Relaxed structures: NaRaIrH6

Films of NaRaIrH6 with (110) faces were cut to different thicknesses. Each has the bulk's composition, and bare surfaces. The in-plane lattice was held at the bulk's, and all atoms relaxed.

NaRaIrH6 (F-43m), relaxed in r2SCAN+rVV10+SOC:
{"group": "F-43m", "cell": {"a": 7.915}, "sites": [["H", "24g", 0.0383, 0.25, 0.25], ["Ir", "4c", 0.25, 0.25, 0.25], ["Na", "4a", 0, 0, 0], ["Ra", "4b", 0, 0, 0.5]]}

The (110) surface of NaRaIrH6 (F-43m), 5.6 Å film, relaxed in HSE06:
18
Lattice="7.9641 0 0 0 5.6315 0 0 0 18.1647" pbc="T T F"
H 5.754 1.129 6.786
H 5.754 4.502 6.786
Ra 7.874 2.816 7.508
H 7.625 0 7.711
H 4.303 0 8.039
Ir 5.953 0 7.986
Na 4.312 2.816 8.164
H 2.109 1.599 9.005
H 2.109 4.032 9.005
H 6.091 1.216 9.159
H 6.091 4.415 9.159
Na 0.33 0 10.001
H 0.321 2.816 10.126
Ir 1.971 2.816 10.179
H 3.643 2.816 10.454
Ra 3.892 0 10.657
H 1.772 1.686 11.379
H 1.772 3.945 11.379

The (110) surface of NaRaIrH6 (F-43m), 5.6 Å film, relaxed in PBEsol:
18
Lattice="7.8924 0 0 0 5.5807 0 0 0 18.1647" pbc="T T F"
H 5.694 1.119 6.782
H 5.694 4.461 6.782
Ra 7.815 2.79 7.516
H 7.57 0 7.704
H 4.244 0 8.032
Ir 5.901 0 7.993
Na 4.268 2.79 8.155
H 2.097 1.567 9.001
H 2.097 4.013 9.001
H 6.043 1.223 9.164
H 6.043 4.358 9.164
Na 0.322 0 10.01
H 0.298 2.79 10.132
Ir 1.955 2.79 10.172
H 3.623 2.79 10.461
Ra 3.869 0 10.649
H 1.748 1.671 11.383
H 1.748 3.91 11.383

The (110) surface of NaRaIrH6 (F-43m), 5.6 Å film, relaxed in r2SCAN:
18
Lattice="7.9762 0 0 0 5.64 0 0 0 18.1647" pbc="T T F"
H 5.752 1.131 6.787
H 5.752 4.509 6.787
Ra 7.896 2.82 7.487
H 7.632 0 7.706
H 4.31 0 8.047
Ir 5.96 0 7.985
Na 4.325 2.82 8.173
H 2.118 1.602 9.009
H 2.118 4.038 9.009
H 6.106 1.218 9.156
H 6.106 4.422 9.156
Na 0.336 0 9.992
H 0.322 2.82 10.117
Ir 1.972 2.82 10.179
H 3.644 2.82 10.459
Ra 3.908 0 10.678
H 1.764 1.689 11.378
H 1.764 3.951 11.378

The (110) surface of NaRaIrH6 (F-43m), 5.6 Å film, relaxed in r2SCAN+rVV10+SOC:
18
Lattice="7.9145 0 0 0 5.5964 0 0 0 18.1647" pbc="T T F"
H 5.701 1.13 6.784
H 5.701 4.466 6.784
Ra 7.846 2.798 7.483
H 7.585 0 7.703
Ir 5.914 0 7.984
H 4.263 0 8.05
Na 4.291 2.798 8.167
H 2.104 1.58 9.012
H 2.104 4.016 9.012
H 6.061 1.218 9.152
H 6.061 4.378 9.152
Na 0.334 0 9.997
H 0.305 2.798 10.114
Ir 1.956 2.798 10.181
H 3.627 2.798 10.462
Ra 3.889 0 10.682
H 1.744 1.668 11.38
H 1.744 3.929 11.38

The (110) surface of NaRaIrH6 (F-43m), 8.4 Å film, relaxed in HSE06:
27
Lattice="7.9641 0 0 0 5.6315 0 0 0 20.9536" pbc="T T F"
H 5.913 1.131 6.607
H 5.913 4.5 6.607
Ra 7.923 2.816 7.631
H 4.323 0 7.734
H 7.673 0 7.745
Ir 5.985 0 7.815
Na 4.415 2.816 8.027
H 6.018 1.225 8.991
H 6.018 4.406 8.991
H 1.906 1.638 9.288
H 1.906 3.993 9.288
Ra 3.884 0 10.477
Na 7.769 0 10.477
H 0.246 2.816 10.477
Ir 1.914 2.816 10.477
H 3.597 2.816 10.477
H 1.906 1.638 11.665
H 1.906 3.993 11.665
H 6.018 1.225 11.962
H 6.018 4.406 11.962
Na 4.415 2.816 12.926
Ir 5.985 0 13.139
H 4.323 0 13.22
H 7.673 0 13.209
Ra 7.923 2.816 13.323
H 5.913 1.131 14.347
H 5.913 4.5 14.347

The (110) surface of NaRaIrH6 (F-43m), 8.4 Å film, relaxed in PBEsol:
27
Lattice="7.8924 0 0 0 5.5807 0 0 0 20.9536" pbc="T T F"
H 5.855 1.119 6.614
H 5.855 4.461 6.614
Ra 7.855 2.79 7.646
H 4.27 0 7.741
Ir 5.935 0 7.836
H 7.624 0 7.758
Na 4.353 2.79 8.046
H 5.974 1.224 9.018
H 5.974 4.357 9.018
H 1.882 1.606 9.29
H 1.882 3.975 9.29
Ra 3.86 0 10.477
Na 7.741 0 10.477
H 0.217 2.79 10.477
Ir 1.89 2.79 10.477
H 3.575 2.79 10.477
H 1.882 1.606 11.663
H 1.882 3.975 11.663
H 5.974 1.224 11.936
H 5.974 4.357 11.936
Na 4.353 2.79 12.908
Ir 5.935 0 13.117
H 4.27 0 13.212
H 7.624 0 13.195
Ra 7.855 2.79 13.308
H 5.855 1.119 14.339
H 5.855 4.461 14.339

The (110) surface of NaRaIrH6 (F-43m), 8.4 Å film, relaxed in r2SCAN:
27
Lattice="7.9762 0 0 0 5.64 0 0 0 20.9536" pbc="T T F"
H 5.916 1.133 6.603
H 5.916 4.508 6.603
Ra 7.946 2.82 7.611
H 4.33 0 7.729
H 7.681 0 7.745
Ir 5.993 0 7.811
Na 4.426 2.82 8.038
H 6.032 1.225 8.987
H 6.032 4.415 8.987
H 1.906 1.64 9.29
H 1.906 4 9.29
Ra 3.891 0 10.477
Na 7.784 0 10.477
H 0.247 2.82 10.477
Ir 1.914 2.82 10.477
H 3.599 2.82 10.477
H 1.906 1.64 11.664
H 1.906 4 11.664
H 6.032 1.225 11.966
H 6.032 4.415 11.966
Na 4.426 2.82 12.915
Ir 5.993 0 13.143
H 4.33 0 13.225
H 7.681 0 13.209
Ra 7.946 2.82 13.342
H 5.916 1.133 14.351
H 5.916 4.508 14.351

The (110) surface of NaRaIrH6 (F-43m), 8.4 Å film, relaxed in r2SCAN+rVV10+SOC:
27
Lattice="7.9145 0 0 0 5.5964 0 0 0 20.9536" pbc="T T F"
H 5.866 1.131 6.607
H 5.866 4.465 6.607
Ra 7.897 2.798 7.615
H 4.282 0 7.734
Ir 5.947 0 7.817
H 7.634 0 7.753
Na 4.383 2.798 8.034
H 5.988 1.225 8.993
H 5.988 4.372 8.993
H 1.89 1.616 9.292
H 1.89 3.98 9.292
Ra 3.868 0 10.477
Na 7.731 0 10.477
H 0.229 2.798 10.477
Ir 1.898 2.798 10.477
H 3.581 2.798 10.477
H 1.89 1.616 11.662
H 1.89 3.98 11.662
H 5.988 1.225 11.96
H 5.988 4.372 11.96
Na 4.383 2.798 12.92
Ir 5.947 0 13.137
H 4.282 0 13.22
H 7.634 0 13.2
Ra 7.897 2.798 13.339
H 5.866 1.131 14.346
H 5.866 4.465 14.346

The (110) surface of NaRaIrH6 (F-43m), 11.2 Å film, relaxed in HSE06:
36
Lattice="7.9641 0 0 0 5.6315 0 0 0 23.7426" pbc="T T F"
H 5.767 1.133 6.621
H 5.767 4.498 6.621
Ra 7.869 2.816 7.384
H 7.65 0 7.552
Ir 5.972 0 7.818
H 4.323 0 7.902
Na 4.325 2.816 8.063
H 6.105 1.219 8.99
H 2.05 1.628 8.967
H 2.05 4.004 8.967
H 6.105 4.412 8.99
Na 0.246 0 9.926
H 0.265 2.816 10.077
Ir 1.93 2.816 10.144
H 3.598 2.816 10.329
Ra 4.011 0 10.631
H 1.822 1.625 11.314
H 1.822 4.007 11.314
H 5.804 1.191 12.429
H 5.804 4.44 12.429
Ra 0.029 2.816 13.111
H 7.581 0 13.413
Ir 5.912 0 13.599
H 4.247 0 13.665
Na 4.228 2.816 13.817
H 6.032 1.188 14.776
H 2.123 1.597 14.753
H 2.123 4.035 14.753
H 6.032 4.444 14.776
Na 0.343 0 15.679
H 0.341 2.816 15.841
Ir 1.99 2.816 15.925
H 3.667 2.816 16.19
Ra 3.887 0 16.359
H 1.785 1.683 17.121
H 1.785 3.949 17.121

The (110) surface of NaRaIrH6 (F-43m), 11.2 Å film, relaxed in PBEsol:
36
Lattice="7.8924 0 0 0 5.5807 0 0 0 23.7426" pbc="T T F"
H 5.73 1.12 6.652
H 5.73 4.46 6.652
Ra 7.821 2.79 7.453
H 7.603 0 7.618
H 4.267 0 7.906
Ir 5.924 0 7.863
Na 4.29 2.79 8.1
H 6.045 1.225 9.035
H 2.037 1.598 9.025
H 2.037 3.983 9.025
H 6.045 4.355 9.035
Na 0.182 0 10.05
H 0.245 2.79 10.134
Ir 1.915 2.79 10.202
H 3.585 2.79 10.394
Ra 3.957 0 10.626
H 1.81 1.6 11.376
H 1.81 3.981 11.376
H 5.756 1.191 12.367
H 5.756 4.39 12.367
Ra 0.011 2.79 13.117
H 7.531 0 13.349
Ir 5.861 0 13.54
H 4.191 0 13.608
Na 4.128 2.79 13.693
H 5.983 1.192 14.718
H 2.098 1.565 14.707
H 2.098 4.016 14.707
H 5.983 4.388 14.718
Na 0.344 0 15.642
H 0.32 2.79 15.836
Ir 1.978 2.79 15.88
H 3.657 2.79 16.125
Ra 3.874 0 16.29
H 1.784 1.67 17.091
H 1.784 3.911 17.091

The (110) surface of NaRaIrH6 (F-43m), 11.2 Å film, relaxed in r2SCAN:
36
Lattice="7.9762 0 0 0 5.64 0 0 0 23.7426" pbc="T T F"
H 5.773 1.134 6.622
H 5.773 4.506 6.622
Ra 7.893 2.82 7.37
H 7.659 0 7.562
Ir 5.979 0 7.818
H 4.33 0 7.898
Na 4.34 2.82 8.072
H 6.113 1.22 8.99
H 2.056 1.63 8.973
H 2.056 4.01 8.973
H 6.113 4.42 8.99
Na 0.236 0 9.942
H 0.269 2.82 10.077
Ir 1.934 2.82 10.148
H 3.604 2.82 10.333
Ra 4.012 0 10.636
H 1.823 1.627 11.316
H 1.823 4.013 11.316
H 5.811 1.193 12.427
H 5.811 4.447 12.427
Ra 0.024 2.82 13.107
H 7.592 0 13.41
Ir 5.922 0 13.595
H 4.257 0 13.665
Na 4.224 2.82 13.8
H 6.044 1.19 14.769
H 2.125 1.6 14.753
H 2.125 4.04 14.753
H 6.044 4.45 14.769
Na 0.352 0 15.67
H 0.342 2.82 15.845
Ir 1.991 2.82 15.924
H 3.671 2.82 16.181
Ra 3.905 0 16.373
H 1.785 1.686 17.121
H 1.785 3.954 17.121

The (110) surface of NaRaIrH6 (F-43m), 11.2 Å film, relaxed in r2SCAN+rVV10+SOC:
36
Lattice="7.9145 0 0 0 5.5964 0 0 0 23.7426" pbc="T T F"
H 5.735 1.132 6.646
H 5.735 4.464 6.646
Ra 7.853 2.798 7.407
H 7.616 0 7.605
Ir 5.935 0 7.845
H 4.283 0 7.912
Na 4.309 2.798 8.091
H 6.064 1.22 9.017
H 2.041 1.607 9.011
H 2.041 3.989 9.011
H 6.064 4.376 9.017
Na 0.194 0 10.019
H 0.254 2.798 10.112
Ir 1.921 2.798 10.186
H 3.591 2.798 10.367
Ra 3.974 0 10.637
H 1.811 1.604 11.353
H 1.811 3.992 11.353
H 5.768 1.194 12.389
H 5.768 4.403 12.389
Ra 0.016 2.798 13.106
H 7.548 0 13.375
H 4.212 0 13.631
Ir 5.878 0 13.557
Na 4.151 2.798 13.724
H 5.998 1.191 14.732
H 2.107 1.578 14.726
H 2.107 4.019 14.726
H 5.998 4.405 14.732
Na 0.351 0 15.651
H 0.326 2.798 15.83
Ir 1.978 2.798 15.898
H 3.658 2.798 16.138
Ra 3.895 0 16.336
H 1.778 1.666 17.097
H 1.778 3.93 17.097
